Relaxed point defects in Pd2HfAg (I4/mmm)

Each is one defect in a periodic cell, named by the atoms that it adds and removes. Nearby atoms may have rearranged, and its site needn't be the most stable one. Unless it was free, the lattice is the bulk crystal's, which may come from another functional.

One Pd vacancy (Ag12Hf12Pd23), relaxed in r2SCAN:
47
Lattice="-6.1265 -6.1265 -3.941 6.1265 -6.1265 -3.941 4.0844 -4.0844 7.882" pbc="T T T"
Ag 0.002 -12.22 -3.991
Hf 2.049 -10.217 -3.971
Ag 0.001 -8.209 -3.998
Ag 4.086 -8.174 -3.935
Hf -2.04 -6.125 -3.94
Hf 6.126 -6.127 -3.901
Pd 2.039 -12.257 -1.971
Pd -0.001 -10.217 -2.016
Pd 4.074 -10.221 -1.969
Pd -2.023 -8.184 -1.988
Pd 2.023 -8.184 -1.985
Pd 6.127 -8.161 -1.956
Pd -4.078 -6.132 -1.968
Pd 0 -6.124 -1.977
Pd 4.078 -6.132 -1.97
Pd -2.051 -4.085 -1.978
Pd 2.051 -4.084 -1.981
Hf -0.002 -12.247 -0.003
Hf 4.081 -12.244 0.031
Ag -2.036 -10.207 0.001
Ag 2.03 -10.206 -0.002
Ag 6.132 -10.209 -0.001
Hf -4.077 -8.171 0.005
Hf -0.006 -8.175 0
Hf 4.083 -8.169 0.002
Ag -2.036 -6.138 0.001
Ag 2.034 -6.132 -0.002
Hf -0.002 -4.089 0.005
Hf 4.082 -4.085 -0.042
Ag 2.04 -2.044 0.001
Ag 2.077 -14.292 0.05
Pd 2.036 -12.245 1.967
Pd 6.134 -12.248 1.969
Pd -0.014 -10.194 1.991
Pd 4.082 -10.223 1.978
Pd 8.186 -10.197 1.988
Pd -2.042 -8.161 2.016
Pd 2.041 -8.169 1.975
Pd 6.127 -8.168 1.969
Pd -0.004 -6.135 1.987
Pd 4.091 -6.119 1.952
Pd 2.053 -4.081 1.955
Hf 6.124 -10.21 3.937
Ag 4.085 -8.159 3.938
Hf 2.047 -6.123 3.938
Ag -0.037 -8.166 3.998
Pd 4.084 -6.117 5.927
